Relaxed surfaces of TiVTc2 (Fm-3m)

Miller indices refer to the conventional cell with roughly a = 6.1 Å. A slab's termination, or an adsorbate's site, needn't be the most stable one. Unless it was free, the lattice is the bulk crystal's, which may come from another functional.

A (110) slab (8 Tc, 4 Ti and 4 V atoms), relaxed in RPBE:
16
Lattice="4.3538 0 0 0 6.1573 0 0 0 21.2308" pbc="T T F"
Ti 0 0 7.334
Tc 2.177 1.564 7.416
Tc 2.177 4.593 7.416
V 0 3.079 7.549
V 2.177 0 9.448
Tc 0 1.529 9.523
Tc 0 4.628 9.523
Ti 2.177 3.079 9.558
Ti 0 0 11.673
Tc 2.177 1.55 11.708
Tc 2.177 4.608 11.708
V 0 3.079 11.783
V 2.177 0 13.681
Tc 0 1.515 13.815
Tc 0 4.643 13.815
Ti 2.177 3.079 13.896

A (110) slab with OH added as an adsorbate (1 H, 1 O, 16 Tc, 8 Ti and 8 V atoms), relaxed in RPBE with the first 16 atoms held:
34
Lattice="4.3538 6.1573 0 -4.3538 6.1573 0 0 0 21.2308" pbc="T T F"
Ti 0 0 6.084
Ti 0 6.157 6.084
Tc -2.177 4.593 6.166
Tc 2.177 4.593 6.166
Tc -2.177 7.721 6.166
Tc 2.177 7.721 6.166
V 0 3.079 6.299
V 0 9.236 6.299
V -2.177 6.157 8.198
V 2.177 6.157 8.198
Tc 0 1.529 8.273
Ti -2.177 3.079 8.308
Ti 2.177 3.079 8.308
Tc 0 4.628 8.273
Tc 0 7.686 8.273
Tc 0 10.786 8.273
Tc 2.179 4.609 10.445
Ti -0.007 6.154 10.432
Ti 4.351 6.155 10.43
Tc -2.183 7.712 10.445
Tc 2.172 7.701 10.444
V 0.009 3.078 10.535
Tc -2.18 4.61 10.475
V -0.006 9.234 10.534
V 2.149 6.163 12.433
V -2.204 6.207 12.485
Tc 0.021 1.506 12.556
Ti 2.154 3.092 12.649
Tc 0.049 4.651 12.574
Tc 0.007 7.698 12.552
Tc -0.1 10.805 12.572
Ti 2.164 9.214 12.675
O -1.769 4.714 13.923
H -1.691 4.839 14.882

A (110) slab with OH added as an adsorbate (1 H, 1 O, 16 Tc, 8 Ti and 8 V atoms), relaxed in RPBE with the first 16 atoms held:
34
Lattice="4.3538 6.1573 0 -4.3538 6.1573 0 0 0 21.2308" pbc="T T F"
Ti 0 0 6.084
Ti 0 6.157 6.084
Tc -2.177 4.593 6.166
Tc 2.177 4.593 6.166
Tc -2.177 7.721 6.166
Tc 2.177 7.721 6.166
V 0 3.079 6.299
V 0 9.236 6.299
V -2.177 6.157 8.198
V 2.177 6.157 8.198
Tc 0 1.529 8.273
Ti -2.177 3.079 8.308
Ti 2.177 3.079 8.308
Tc 0 4.628 8.273
Tc 0 7.686 8.273
Tc 0 10.786 8.273
Ti -0.001 6.165 10.407
Ti -0.001 12.307 10.407
V 0.001 3.079 10.544
Tc -2.171 4.603 10.466
Tc 2.167 4.611 10.46
Tc -2.186 7.704 10.46
Tc 2.183 7.711 10.466
V 0.002 9.236 10.513
V 2.134 6.133 12.434
V -2.22 6.181 12.434
Tc 0.065 1.526 12.632
Tc 0.065 4.631 12.632
Tc 0.015 7.627 12.555
Ti -2.086 9.236 12.65
Tc 0.015 10.844 12.555
Ti 2.088 9.236 12.702
O -0.737 3.079 14.068
H -0.617 3.079 15.03
